Relaxed structures from a DFT study of the reaction Cl* + H* → HCl(g) (recombinative desorption) at neighbouring atoms of two dimers in one row (Ge-Cl and Ge-H) on otherwise H-covered Si(001)-2×1, with its top three layers of Ge

They can include metastable forms and reference structures, such as a clean host or a free molecule. Learned potentials proposed many of the starting structures, and made any amorphous part.

A slab (ClGe48H47Si64), relaxed in r2SCAN+rVV10 with the first 64 atoms held:
160
Lattice="15.3748 0 0 0 15.3748 0 0 0 25" pbc="T T F"
H 1.922 0.789 6
H 5.766 0.789 6
H 9.609 0.789 6
H 13.453 0.789 6
H 1.922 3.055 6
H 5.766 3.055 6
H 9.609 3.055 6
H 13.453 3.055 6
H 1.922 4.633 6
H 5.766 4.633 6
H 9.609 4.633 6
H 13.453 4.633 6
H 1.922 6.899 6
H 5.766 6.899 6
H 9.609 6.899 6
H 13.453 6.899 6
H 1.922 8.476 6
H 5.766 8.476 6
H 9.609 8.476 6
H 13.453 8.476 6
H 1.922 10.742 6
H 5.766 10.742 6
H 9.609 10.742 6
H 13.453 10.742 6
H 1.922 12.32 6
H 5.766 12.32 6
H 9.609 12.32 6
H 13.453 12.32 6
H 1.922 14.586 6
H 5.766 14.586 6
H 9.609 14.586 6
H 13.453 14.586 6
Si 1.922 1.922 6.968
Si 5.766 1.922 6.968
Si 9.609 1.922 6.968
Si 13.453 1.922 6.968
Si 1.922 5.766 6.968
Si 5.766 5.766 6.968
Si 9.609 5.766 6.968
Si 13.453 5.766 6.968
Si 1.922 9.609 6.968
Si 5.766 9.609 6.968
Si 9.609 9.609 6.968
Si 13.453 9.609 6.968
Si 1.922 13.453 6.968
Si 5.766 13.453 6.968
Si 9.609 13.453 6.968
Si 13.453 13.453 6.968
Si 0 1.922 8.327
Si 3.844 1.922 8.327
Si 7.687 1.922 8.327
Si 11.531 1.922 8.327
Si 0 5.766 8.327
Si 3.844 5.766 8.327
Si 7.687 5.766 8.327
Si 11.531 5.766 8.327
Si 0 9.609 8.327
Si 3.844 9.609 8.327
Si 7.687 9.609 8.327
Si 11.531 9.609 8.327
Si 0 13.453 8.327
Si 3.844 13.453 8.327
Si 7.687 13.453 8.327
Si 11.531 13.453 8.327
Si 3.868 0 9.686
Si 7.664 0 9.686
Si 11.555 0 9.686
Si 15.351 0 9.685
Si 3.866 3.843 9.683
Si 7.663 3.844 9.685
Si 11.556 3.843 9.685
Si 15.351 3.843 9.685
Si 3.867 7.687 9.685
Si 7.663 7.687 9.685
Si 11.556 7.687 9.686
Si 15.351 7.687 9.685
Si 3.866 11.532 9.683
Si 7.663 11.531 9.685
Si 11.556 11.531 9.685
Si 15.352 11.532 9.685
Si 1.922 0 10.972
Si 9.609 0 10.973
Si 1.922 3.844 10.973
Si 9.611 3.842 10.971
Si 1.922 7.687 10.972
Si 9.608 7.687 10.973
Si 1.922 11.531 10.973
Si 9.611 11.532 10.971
Si 5.766 0 11.105
Si 13.453 0 11.105
Si 5.763 3.84 11.1
Si 13.454 3.843 11.103
Si 5.765 7.687 11.102
Si 13.454 7.688 11.105
Si 5.763 11.535 11.1
Si 13.455 11.533 11.103
Ge 1.922 1.922 12.331
Ge 9.609 1.922 12.333
Ge 1.923 5.766 12.332
Ge 9.614 5.765 12.331
Ge 1.923 9.609 12.331
Ge 9.613 9.609 12.332
Ge 1.922 13.453 12.332
Ge 9.61 13.452 12.332
Ge 5.765 1.922 12.544
Ge 13.454 1.922 12.543
Ge 5.755 5.762 12.535
Ge 13.458 5.764 12.541
Ge 5.754 9.613 12.534
Ge 13.458 9.612 12.541
Ge 5.766 13.453 12.543
Ge 13.454 13.453 12.544
Ge 0.088 1.922 13.902
Ge 3.756 1.922 13.903
Ge 7.775 1.924 13.904
Ge 11.444 1.922 13.903
Ge 7.763 5.736 13.889
Ge 0.09 5.766 13.903
Ge 3.755 5.767 13.906
Ge 11.451 5.76 13.903
Ge 0.09 9.609 13.903
Ge 3.754 9.609 13.905
Ge 7.762 9.639 13.889
Ge 11.451 9.616 13.904
Ge 0.088 13.453 13.904
Ge 3.757 13.453 13.903
Ge 7.776 13.452 13.902
Ge 11.444 13.453 13.904
Ge 8.396 7.688 15.145
Ge 0.685 0.001 15.22
Ge 3.161 0.001 15.22
Ge 8.37 0 15.219
Ge 10.847 0.001 15.221
Ge 0.684 3.844 15.22
Ge 3.161 3.844 15.221
Ge 8.373 3.839 15.232
Ge 10.849 3.842 15.224
Ge 0.689 7.687 15.22
Ge 3.165 7.688 15.226
Ge 10.878 7.688 15.221
Ge 0.686 11.531 15.221
Ge 3.162 11.531 15.22
Ge 8.372 11.538 15.231
Ge 10.847 11.533 15.225
H 0.093 0.001 16.637
H 3.753 0.001 16.637
H 11.437 0.001 16.637
H 0.09 3.843 16.635
H 3.752 3.843 16.638
H 7.774 3.846 16.643
H 11.443 3.844 16.639
H 0.092 7.687 16.635
H 3.756 7.69 16.641
H 0.093 11.53 16.637
H 3.754 11.531 16.636
H 7.773 11.533 16.642
H 11.44 11.531 16.641
H 7.778 15.373 16.636
H 11.415 7.688 16.657
Cl 7.532 7.686 17.159

A slab (Ge48H46Si64), relaxed in r2SCAN+rVV10 with the first 64 atoms held:
158
Lattice="15.3748 0 0 0 15.3748 0 0 0 25" pbc="T T F"
H 1.922 0.789 6
H 5.766 0.789 6
H 9.609 0.789 6
H 13.453 0.789 6
H 1.922 3.055 6
H 5.766 3.055 6
H 9.609 3.055 6
H 13.453 3.055 6
H 1.922 4.633 6
H 5.766 4.633 6
H 9.609 4.633 6
H 13.453 4.633 6
H 1.922 6.899 6
H 5.766 6.899 6
H 9.609 6.899 6
H 13.453 6.899 6
H 1.922 8.476 6
H 5.766 8.476 6
H 9.609 8.476 6
H 13.453 8.476 6
H 1.922 10.742 6
H 5.766 10.742 6
H 9.609 10.742 6
H 13.453 10.742 6
H 1.922 12.32 6
H 5.766 12.32 6
H 9.609 12.32 6
H 13.453 12.32 6
H 1.922 14.586 6
H 5.766 14.586 6
H 9.609 14.586 6
H 13.453 14.586 6
Si 1.922 1.922 6.968
Si 5.766 1.922 6.968
Si 9.609 1.922 6.968
Si 13.453 1.922 6.968
Si 1.922 5.766 6.968
Si 5.766 5.766 6.968
Si 9.609 5.766 6.968
Si 13.453 5.766 6.968
Si 1.922 9.609 6.968
Si 5.766 9.609 6.968
Si 9.609 9.609 6.968
Si 13.453 9.609 6.968
Si 1.922 13.453 6.968
Si 5.766 13.453 6.968
Si 9.609 13.453 6.968
Si 13.453 13.453 6.968
Si 0 1.922 8.327
Si 3.844 1.922 8.327
Si 7.687 1.922 8.327
Si 11.531 1.922 8.327
Si 0 5.766 8.327
Si 3.844 5.766 8.327
Si 7.687 5.766 8.327
Si 11.531 5.766 8.327
Si 0 9.609 8.327
Si 3.844 9.609 8.327
Si 7.687 9.609 8.327
Si 11.531 9.609 8.327
Si 0 13.453 8.327
Si 3.844 13.453 8.327
Si 7.687 13.453 8.327
Si 11.531 13.453 8.327
Si 7.663 0 9.687
Si 11.55 -0.001 9.689
Si 15.347 0 9.689
Si 3.87 3.846 9.692
Si 7.663 3.845 9.686
Si 11.55 3.845 9.689
Si 15.347 3.845 9.689
Si 3.863 7.689 9.682
Si 7.661 7.688 9.682
Si 11.565 7.688 9.674
Si 15.35 7.689 9.686
Si 3.866 11.528 9.685
Si 7.661 11.531 9.683
Si 11.563 11.529 9.676
Si 15.351 11.53 9.686
Si 3.871 15.372 9.692
Si 9.618 7.691 10.944
Si 9.616 11.529 10.949
Si 1.92 3.845 10.975
Si 9.601 3.853 10.979
Si 1.92 7.689 10.974
Si 1.921 11.529 10.974
Si 1.921 15.373 10.974
Si 9.602 15.366 10.98
Si 13.444 3.848 11.111
Si 5.774 3.855 11.114
Si 5.759 7.69 11.096
Si 13.452 7.694 11.105
Si 5.763 11.527 11.101
Si 13.452 11.526 11.104
Si 5.775 15.361 11.115
Si 13.445 15.371 11.111
Ge 1.917 1.921 12.332
Ge 9.598 1.923 12.328
Ge 1.923 5.767 12.334
Ge 9.611 5.791 12.321
Ge 1.92 9.609 12.336
Ge 9.613 9.609 12.303
Ge 9.613 13.431 12.326
Ge 1.927 13.451 12.334
Ge 5.758 1.922 12.551
Ge 13.446 1.923 12.554
Ge 5.786 5.788 12.567
Ge 13.445 5.778 12.554
Ge 5.786 9.605 12.564
Ge 13.431 9.61 12.563
Ge 5.795 13.431 12.573
Ge 13.448 13.442 12.553
Ge 0.086 1.921 13.909
Ge 3.748 1.922 13.907
Ge 7.769 1.92 13.904
Ge 11.425 1.924 13.908
Ge 0.087 5.77 13.905
Ge 3.76 5.773 13.906
Ge 11.428 5.833 13.908
Ge 7.806 5.996 13.909
Ge 0.081 9.609 13.905
Ge 3.76 9.609 13.904
Ge 7.813 9.559 13.895
Ge 11.403 9.609 13.91
Ge 7.813 13.211 13.92
Ge 0.09 13.447 13.904
Ge 3.764 13.446 13.904
Ge 11.433 13.391 13.909
Ge 0.682 3.846 15.222
Ge 3.159 3.849 15.222
Ge 8.376 3.934 15.219
Ge 10.833 3.879 15.226
Ge 0.683 7.69 15.226
Ge 3.159 7.691 15.227
Ge 0.686 11.527 15.226
Ge 3.161 11.528 15.226
Ge 8.378 15.283 15.217
Ge 10.837 15.344 15.226
Ge 0.684 15.369 15.222
Ge 3.161 15.369 15.222
Ge 10.712 7.715 15.298
Ge 10.715 11.509 15.296
Ge 8.228 11.426 15.733
Ge 8.224 7.771 15.75
H 3.751 0.003 16.639
H 0.092 3.844 16.639
H 3.749 3.844 16.64
H 7.787 3.916 16.64
H 11.428 3.886 16.641
H 0.088 7.685 16.641
H 3.752 7.691 16.642
H 11.557 7.728 16.589
H 0.092 11.531 16.641
H 3.754 11.53 16.642
H 11.558 11.494 16.588
H 7.792 15.305 16.638
H 11.431 15.347 16.641
H 0.093 15.369 16.639

A slab (Ge48H46Si64), relaxed in r2SCAN+rVV10 with the first 64 atoms held:
158
Lattice="15.3748 0 0 0 15.3748 0 0 0 25" pbc="T T F"
H 1.922 0.789 6
H 5.766 0.789 6
H 9.609 0.789 6
H 13.453 0.789 6
H 1.922 3.055 6
H 5.766 3.055 6
H 9.609 3.055 6
H 13.453 3.055 6
H 1.922 4.633 6
H 5.766 4.633 6
H 9.609 4.633 6
H 13.453 4.633 6
H 1.922 6.899 6
H 5.766 6.899 6
H 9.609 6.899 6
H 13.453 6.899 6
H 1.922 8.476 6
H 5.766 8.476 6
H 9.609 8.476 6
H 13.453 8.476 6
H 1.922 10.742 6
H 5.766 10.742 6
H 9.609 10.742 6
H 13.453 10.742 6
H 1.922 12.32 6
H 5.766 12.32 6
H 9.609 12.32 6
H 13.453 12.32 6
H 1.922 14.586 6
H 5.766 14.586 6
H 9.609 14.586 6
H 13.453 14.586 6
Si 1.922 1.922 6.968
Si 5.766 1.922 6.968
Si 9.609 1.922 6.968
Si 13.453 1.922 6.968
Si 1.922 5.766 6.968
Si 5.766 5.766 6.968
Si 9.609 5.766 6.968
Si 13.453 5.766 6.968
Si 1.922 9.609 6.968
Si 5.766 9.609 6.968
Si 9.609 9.609 6.968
Si 13.453 9.609 6.968
Si 1.922 13.453 6.968
Si 5.766 13.453 6.968
Si 9.609 13.453 6.968
Si 13.453 13.453 6.968
Si 0 1.922 8.327
Si 3.844 1.922 8.327
Si 7.687 1.922 8.327
Si 11.531 1.922 8.327
Si 0 5.766 8.327
Si 3.844 5.766 8.327
Si 7.687 5.766 8.327
Si 11.531 5.766 8.327
Si 0 9.609 8.327
Si 3.844 9.609 8.327
Si 7.687 9.609 8.327
Si 11.531 9.609 8.327
Si 0 13.453 8.327
Si 3.844 13.453 8.327
Si 7.687 13.453 8.327
Si 11.531 13.453 8.327
Si 3.874 -0.001 9.689
Si 7.664 0 9.687
Si 11.553 -0.001 9.688
Si 15.351 0 9.686
Si 3.862 3.842 9.677
Si 7.66 3.843 9.68
Si 11.563 3.844 9.68
Si 15.356 3.842 9.681
Si 3.87 7.691 9.684
Si 7.665 7.689 9.684
Si 11.561 7.691 9.687
Si 15.354 7.689 9.684
Si 3.862 11.534 9.681
Si 7.655 11.528 9.69
Si 11.545 11.523 9.697
Si 15.348 11.533 9.683
Si 1.924 -0.001 10.97
Si 1.923 3.842 10.972
Si 9.611 3.818 10.956
Si 1.925 7.691 10.972
Si 9.61 7.695 10.974
Si 1.919 11.537 10.969
Si 9.591 11.529 10.995
Si 9.607 15.358 10.976
Si 5.757 3.832 11.087
Si 13.462 3.837 11.097
Si 5.772 7.703 11.102
Si 13.459 7.696 11.106
Si 13.455 11.541 11.102
Si 5.751 11.555 11.1
Si 5.772 15.368 11.113
Si 13.453 15.37 11.104
Ge 1.925 1.92 12.331
Ge 9.611 1.911 12.33
Ge 1.929 5.766 12.327
Ge 9.65 5.755 12.299
Ge 1.928 9.614 12.327
Ge 1.925 13.455 12.333
Ge 9.636 9.586 12.387
Ge 9.594 13.448 12.354
Ge 5.768 1.925 12.541
Ge 13.458 1.919 12.54
Ge 5.739 5.761 12.503
Ge 13.483 5.762 12.525
Ge 5.769 9.632 12.533
Ge 13.468 9.624 12.542
Ge 5.806 13.458 12.569
Ge 13.441 13.454 12.553
Ge 7.751 5.73 13.843
Ge 0.091 1.919 13.902
Ge 3.76 1.919 13.901
Ge 7.777 1.923 13.901
Ge 11.449 1.906 13.898
Ge 11.481 5.747 13.882
Ge 0.101 5.767 13.903
Ge 3.759 5.765 13.902
Ge 0.099 9.618 13.902
Ge 3.762 9.624 13.896
Ge 11.49 9.702 13.944
Ge 11.433 13.426 13.916
Ge 0.086 13.454 13.9
Ge 3.77 13.456 13.893
Ge 7.718 9.903 13.969
Ge 7.799 13.35 13.967
Ge 8.494 7.798 14.755
Ge 0.689 3.842 15.218
Ge 3.166 3.841 15.218
Ge 10.876 3.841 15.211
Ge 8.403 3.851 15.212
Ge 0.697 7.693 15.214
Ge 3.175 7.697 15.209
Ge 10.937 7.705 15.162
Ge 0.692 11.538 15.222
Ge 3.168 11.542 15.219
Ge 0.688 15.373 15.22
Ge 3.164 15.37 15.218
Ge 8.355 15.356 15.2
Ge 10.835 15.365 15.215
Ge 10.739 11.564 15.287
Ge 8.205 11.607 15.687
H 0.096 0.003 16.637
H 3.755 0.003 16.635
H 7.792 0.032 16.63
H 11.435 0.011 16.629
H 0.099 3.848 16.636
H 3.758 3.848 16.634
H 7.788 3.906 16.618
H 11.454 3.861 16.633
H 0.112 7.688 16.634
H 3.765 7.691 16.627
H 0.098 11.53 16.638
H 3.764 11.532 16.634
H 11.536 11.557 16.608
H 11.285 7.646 16.655

A slab (Ge48H46Si64), relaxed in r2SCAN+rVV10 with the first 64 atoms held:
158
Lattice="15.3748 0 0 0 15.3748 0 0 0 25" pbc="T T F"
H 1.922 0.789 6
H 5.766 0.789 6
H 9.609 0.789 6
H 13.453 0.789 6
H 1.922 3.055 6
H 5.766 3.055 6
H 9.609 3.055 6
H 13.453 3.055 6
H 1.922 4.633 6
H 5.766 4.633 6
H 9.609 4.633 6
H 13.453 4.633 6
H 1.922 6.899 6
H 5.766 6.899 6
H 9.609 6.899 6
H 13.453 6.899 6
H 1.922 8.476 6
H 5.766 8.476 6
H 9.609 8.476 6
H 13.453 8.476 6
H 1.922 10.742 6
H 5.766 10.742 6
H 9.609 10.742 6
H 13.453 10.742 6
H 1.922 12.32 6
H 5.766 12.32 6
H 9.609 12.32 6
H 13.453 12.32 6
H 1.922 14.586 6
H 5.766 14.586 6
H 9.609 14.586 6
H 13.453 14.586 6
Si 1.922 1.922 6.968
Si 5.766 1.922 6.968
Si 9.609 1.922 6.968
Si 13.453 1.922 6.968
Si 1.922 5.766 6.968
Si 5.766 5.766 6.968
Si 9.609 5.766 6.968
Si 13.453 5.766 6.968
Si 1.922 9.609 6.968
Si 5.766 9.609 6.968
Si 9.609 9.609 6.968
Si 13.453 9.609 6.968
Si 1.922 13.453 6.968
Si 5.766 13.453 6.968
Si 9.609 13.453 6.968
Si 13.453 13.453 6.968
Si 0 1.922 8.327
Si 3.844 1.922 8.327
Si 7.687 1.922 8.327
Si 11.531 1.922 8.327
Si 0 5.766 8.327
Si 3.844 5.766 8.327
Si 7.687 5.766 8.327
Si 11.531 5.766 8.327
Si 0 9.609 8.327
Si 3.844 9.609 8.327
Si 7.687 9.609 8.327
Si 11.531 9.609 8.327
Si 0 13.453 8.327
Si 3.844 13.453 8.327
Si 7.687 13.453 8.327
Si 11.531 13.453 8.327
Si 3.862 0.002 9.677
Si 7.66 0 9.68
Si 11.563 0 9.681
Si 15.356 0.001 9.681
Si 3.873 3.844 9.689
Si 7.664 3.844 9.687
Si 11.553 3.844 9.689
Si 15.351 3.844 9.686
Si 3.862 7.684 9.681
Si 7.655 7.691 9.691
Si 11.545 7.695 9.697
Si 15.349 7.686 9.683
Si 3.871 11.528 9.684
Si 7.665 11.529 9.684
Si 11.561 11.528 9.687
Si 15.354 11.53 9.684
Si 1.923 0.002 10.972
Si 9.611 0.026 10.956
Si 1.924 3.845 10.97
Si 9.607 3.861 10.976
Si 1.919 7.682 10.969
Si 9.591 7.689 10.995
Si 1.925 11.528 10.972
Si 9.61 11.524 10.974
Si 5.757 0.012 11.087
Si 13.462 0.007 11.097
Si 13.453 3.848 11.104
Si 5.772 3.85 11.112
Si 5.752 7.664 11.1
Si 13.454 7.677 11.102
Si 5.772 11.515 11.102
Si 13.459 11.522 11.106
Ge 1.925 1.924 12.331
Ge 9.611 1.933 12.33
Ge 1.925 5.763 12.334
Ge 1.927 9.604 12.327
Ge 1.929 13.452 12.327
Ge 9.651 13.464 12.299
Ge 9.594 5.771 12.354
Ge 9.636 9.632 12.387
Ge 5.768 1.919 12.541
Ge 13.458 1.924 12.54
Ge 5.77 9.586 12.534
Ge 13.468 9.594 12.542
Ge 5.74 13.457 12.503
Ge 13.483 13.457 12.525
Ge 5.806 5.76 12.569
Ge 13.441 5.765 12.553
Ge 7.751 13.487 13.842
Ge 0.091 1.924 13.902
Ge 3.76 1.925 13.901
Ge 7.777 1.92 13.901
Ge 11.449 1.938 13.898
Ge 0.086 5.764 13.9
Ge 3.77 5.763 13.893
Ge 11.432 5.793 13.916
Ge 11.489 9.517 13.944
Ge 0.099 9.6 13.902
Ge 3.762 9.595 13.895
Ge 0.102 13.451 13.903
Ge 3.76 13.454 13.902
Ge 11.482 13.472 13.882
Ge 7.798 5.867 13.966
Ge 7.719 9.315 13.97
Ge 8.495 11.42 14.757
Ge 0.689 0.001 15.218
Ge 3.166 0.003 15.218
Ge 10.876 0.004 15.211
Ge 0.687 3.845 15.22
Ge 3.164 3.848 15.218
Ge 8.355 3.862 15.2
Ge 10.835 3.854 15.215
Ge 0.692 7.68 15.222
Ge 3.168 7.677 15.22
Ge 0.697 11.525 15.214
Ge 3.176 11.522 15.209
Ge 10.938 11.514 15.162
Ge 8.403 15.366 15.212
Ge 10.739 7.655 15.287
Ge 8.205 7.611 15.686
H 0.096 3.84 16.637
H 3.755 3.841 16.635
H 7.792 3.811 16.63
H 11.434 3.834 16.629
H 0.098 7.688 16.638
H 3.764 7.687 16.634
H 11.536 7.663 16.608
H 0.112 11.529 16.634
H 3.765 11.528 16.627
H 7.789 15.31 16.617
H 0.099 15.37 16.636
H 3.758 15.371 16.634
H 11.454 15.359 16.633
H 11.287 11.573 16.655

A slab (Ge48H48Si64), relaxed in r2SCAN+rVV10 with the first 64 atoms held:
160
Lattice="15.3748 0 0 0 15.3748 0 0 0 25" pbc="T T F"
H 1.922 0.789 6
H 5.766 0.789 6
H 9.609 0.789 6
H 13.453 0.789 6
H 1.922 3.055 6
H 5.766 3.055 6
H 9.609 3.055 6
H 13.453 3.055 6
H 1.922 4.633 6
H 5.766 4.633 6
H 9.609 4.633 6
H 13.453 4.633 6
H 1.922 6.899 6
H 5.766 6.899 6
H 9.609 6.899 6
H 13.453 6.899 6
H 1.922 8.476 6
H 5.766 8.476 6
H 9.609 8.476 6
H 13.453 8.476 6
H 1.922 10.742 6
H 5.766 10.742 6
H 9.609 10.742 6
H 13.453 10.742 6
H 1.922 12.32 6
H 5.766 12.32 6
H 9.609 12.32 6
H 13.453 12.32 6
H 1.922 14.586 6
H 5.766 14.586 6
H 9.609 14.586 6
H 13.453 14.586 6
Si 1.922 1.922 6.968
Si 5.766 1.922 6.968
Si 9.609 1.922 6.968
Si 13.453 1.922 6.968
Si 1.922 5.766 6.968
Si 5.766 5.766 6.968
Si 9.609 5.766 6.968
Si 13.453 5.766 6.968
Si 1.922 9.609 6.968
Si 5.766 9.609 6.968
Si 9.609 9.609 6.968
Si 13.453 9.609 6.968
Si 1.922 13.453 6.968
Si 5.766 13.453 6.968
Si 9.609 13.453 6.968
Si 13.453 13.453 6.968
Si 0 1.922 8.327
Si 3.844 1.922 8.327
Si 7.687 1.922 8.327
Si 11.531 1.922 8.327
Si 0 5.766 8.327
Si 3.844 5.766 8.327
Si 7.687 5.766 8.327
Si 11.531 5.766 8.327
Si 0 9.609 8.327
Si 3.844 9.609 8.327
Si 7.687 9.609 8.327
Si 11.531 9.609 8.327
Si 0 13.453 8.327
Si 3.844 13.453 8.327
Si 7.687 13.453 8.327
Si 11.531 13.453 8.327
Si 3.868 0 9.685
Si 7.663 0 9.685
Si 11.555 0 9.685
Si 15.351 0 9.685
Si 3.868 3.844 9.685
Si 7.663 3.844 9.685
Si 11.555 3.844 9.685
Si 15.351 3.844 9.685
Si 3.868 7.687 9.685
Si 7.663 7.687 9.685
Si 11.555 7.687 9.685
Si 15.351 7.687 9.685
Si 3.868 11.531 9.685
Si 7.663 11.531 9.685
Si 11.555 11.531 9.685
Si 15.351 11.531 9.685
Si 1.922 0 10.972
Si 9.609 0 10.972
Si 1.922 3.844 10.972
Si 9.609 3.844 10.971
Si 1.922 7.687 10.972
Si 9.609 7.687 10.971
Si 1.922 11.531 10.972
Si 9.609 11.531 10.972
Si 5.766 0 11.103
Si 13.453 0 11.103
Si 5.766 3.844 11.103
Si 13.453 3.844 11.103
Si 5.766 7.687 11.103
Si 13.453 7.687 11.103
Si 5.766 11.531 11.103
Si 13.453 11.531 11.103
Ge 1.922 1.922 12.331
Ge 9.609 1.922 12.331
Ge 1.922 5.766 12.331
Ge 9.609 5.766 12.33
Ge 1.922 9.609 12.331
Ge 9.609 9.609 12.331
Ge 1.922 13.453 12.331
Ge 9.609 13.453 12.331
Ge 5.766 1.922 12.542
Ge 13.453 1.922 12.542
Ge 5.766 5.765 12.542
Ge 13.453 5.766 12.542
Ge 5.766 9.609 12.542
Ge 13.453 9.609 12.542
Ge 5.766 13.453 12.542
Ge 13.453 13.453 12.542
Ge 0.087 1.922 13.902
Ge 3.756 1.922 13.902
Ge 7.775 1.922 13.902
Ge 11.444 1.922 13.902
Ge 0.087 5.765 13.902
Ge 3.757 5.766 13.902
Ge 7.775 5.765 13.901
Ge 11.444 5.766 13.902
Ge 0.087 9.609 13.902
Ge 3.757 9.609 13.902
Ge 7.775 9.609 13.902
Ge 11.444 9.609 13.902
Ge 0.087 13.453 13.902
Ge 3.756 13.453 13.902
Ge 7.775 13.453 13.902
Ge 11.444 13.453 13.902
Ge 0.684 0 15.219
Ge 3.16 0 15.219
Ge 8.371 0 15.219
Ge 10.847 0 15.219
Ge 0.684 3.844 15.219
Ge 3.16 3.844 15.219
Ge 8.371 3.844 15.219
Ge 10.848 3.844 15.219
Ge 0.684 7.687 15.219
Ge 3.16 7.688 15.219
Ge 8.371 7.687 15.219
Ge 10.847 7.687 15.219
Ge 0.684 11.531 15.219
Ge 3.16 11.531 15.219
Ge 8.371 11.531 15.219
Ge 10.848 11.531 15.219
H 0.093 0 16.637
H 3.751 0 16.636
H 7.78 -0.001 16.636
H 11.439 0 16.637
H 0.092 3.843 16.636
H 3.751 3.844 16.636
H 7.78 3.844 16.636
H 11.439 3.844 16.636
H 0.093 7.687 16.637
H 3.752 7.688 16.636
H 7.779 7.687 16.636
H 11.438 7.687 16.637
H 0.092 11.53 16.636
H 3.752 11.531 16.636
H 7.78 11.531 16.637
H 11.439 11.532 16.636

A slab (Ge48H46Si64), relaxed in r2SCAN+rVV10 with the first 64 atoms held:
158
Lattice="15.3748 0 0 0 15.3748 0 0 0 25" pbc="T T F"
H 1.922 0.789 6
H 5.766 0.789 6
H 9.609 0.789 6
H 13.453 0.789 6
H 1.922 3.055 6
H 5.766 3.055 6
H 9.609 3.055 6
H 13.453 3.055 6
H 1.922 4.633 6
H 5.766 4.633 6
H 9.609 4.633 6
H 13.453 4.633 6
H 1.922 6.899 6
H 5.766 6.899 6
H 9.609 6.899 6
H 13.453 6.899 6
H 1.922 8.476 6
H 5.766 8.476 6
H 9.609 8.476 6
H 13.453 8.476 6
H 1.922 10.742 6
H 5.766 10.742 6
H 9.609 10.742 6
H 13.453 10.742 6
H 1.922 12.32 6
H 5.766 12.32 6
H 9.609 12.32 6
H 13.453 12.32 6
H 1.922 14.586 6
H 5.766 14.586 6
H 9.609 14.586 6
H 13.453 14.586 6
Si 1.922 1.922 6.968
Si 5.766 1.922 6.968
Si 9.609 1.922 6.968
Si 13.453 1.922 6.968
Si 1.922 5.766 6.968
Si 5.766 5.766 6.968
Si 9.609 5.766 6.968
Si 13.453 5.766 6.968
Si 1.922 9.609 6.968
Si 5.766 9.609 6.968
Si 9.609 9.609 6.968
Si 13.453 9.609 6.968
Si 1.922 13.453 6.968
Si 5.766 13.453 6.968
Si 9.609 13.453 6.968
Si 13.453 13.453 6.968
Si 0 1.922 8.327
Si 3.844 1.922 8.327
Si 7.687 1.922 8.327
Si 11.531 1.922 8.327
Si 0 5.766 8.327
Si 3.844 5.766 8.327
Si 7.687 5.766 8.327
Si 11.531 5.766 8.327
Si 0 9.609 8.327
Si 3.844 9.609 8.327
Si 7.687 9.609 8.327
Si 11.531 9.609 8.327
Si 0 13.453 8.327
Si 3.844 13.453 8.327
Si 7.687 13.453 8.327
Si 11.531 13.453 8.327
Si 3.867 0 9.684
Si 7.663 0 9.684
Si 11.558 0 9.684
Si 15.353 0.001 9.684
Si 3.867 3.843 9.683
Si 7.663 3.844 9.684
Si 11.557 3.844 9.684
Si 15.352 3.843 9.684
Si 3.868 7.687 9.684
Si 7.662 7.688 9.687
Si 11.554 7.689 9.69
Si 15.351 7.687 9.684
Si 3.867 11.531 9.684
Si 7.662 11.53 9.687
Si 11.554 11.529 9.69
Si 15.351 11.531 9.684
Si 1.923 0 10.971
Si 9.61 0.002 10.967
Si 1.922 3.844 10.971
Si 9.609 3.841 10.968
Si 1.922 7.687 10.971
Si 9.604 7.689 10.981
Si 1.922 11.532 10.971
Si 9.604 11.53 10.982
Si 5.764 0.002 11.1
Si 13.456 0.002 11.101
Si 5.764 3.841 11.1
Si 13.456 3.842 11.101
Si 5.764 7.686 11.103
Si 13.456 7.686 11.104
Si 5.764 11.532 11.103
Si 13.456 11.532 11.104
Ge 1.923 1.922 12.331
Ge 9.611 1.922 12.327
Ge 1.924 5.765 12.331
Ge 9.619 5.765 12.33
Ge 1.925 9.609 12.329
Ge 1.924 13.453 12.331
Ge 9.619 13.454 12.33
Ge 9.634 9.61 12.357
Ge 5.766 1.922 12.54
Ge 13.455 1.922 12.541
Ge 5.765 5.762 12.538
Ge 13.459 5.763 12.54
Ge 5.765 9.609 12.54
Ge 13.465 9.609 12.542
Ge 5.765 13.456 12.538
Ge 13.459 13.456 12.54
Ge 0.089 1.922 13.902
Ge 3.758 1.922 13.901
Ge 7.776 1.922 13.895
Ge 11.445 1.922 13.898
Ge 0.091 5.765 13.902
Ge 3.759 5.764 13.9
Ge 7.77 5.767 13.898
Ge 11.453 5.761 13.901
Ge 0.095 9.609 13.903
Ge 3.759 9.61 13.9
Ge 7.758 9.61 13.922
Ge 11.474 9.61 13.924
Ge 0.091 13.453 13.902
Ge 3.759 13.454 13.901
Ge 7.77 13.45 13.897
Ge 11.453 13.458 13.901
Ge 0.686 0 15.22
Ge 3.163 0.001 15.219
Ge 8.368 0 15.21
Ge 10.844 0.002 15.218
Ge 0.686 3.843 15.219
Ge 3.162 3.843 15.219
Ge 8.37 3.843 15.211
Ge 10.845 3.841 15.218
Ge 0.689 7.687 15.219
Ge 3.166 7.687 15.217
Ge 8.362 7.681 15.24
Ge 10.86 7.681 15.223
Ge 0.689 11.532 15.219
Ge 3.166 11.532 15.218
Ge 8.364 11.538 15.241
Ge 10.861 11.539 15.223
H 0.095 0 16.637
H 3.755 0.001 16.636
H 7.776 0.004 16.627
H 11.436 0.004 16.635
H 0.095 3.843 16.637
H 3.754 3.844 16.636
H 7.778 3.839 16.628
H 11.436 3.841 16.635
H 0.098 7.687 16.636
H 3.759 7.688 16.634
H 11.462 7.668 16.635
H 0.099 11.53 16.637
H 3.757 11.532 16.634
H 11.463 11.552 16.636
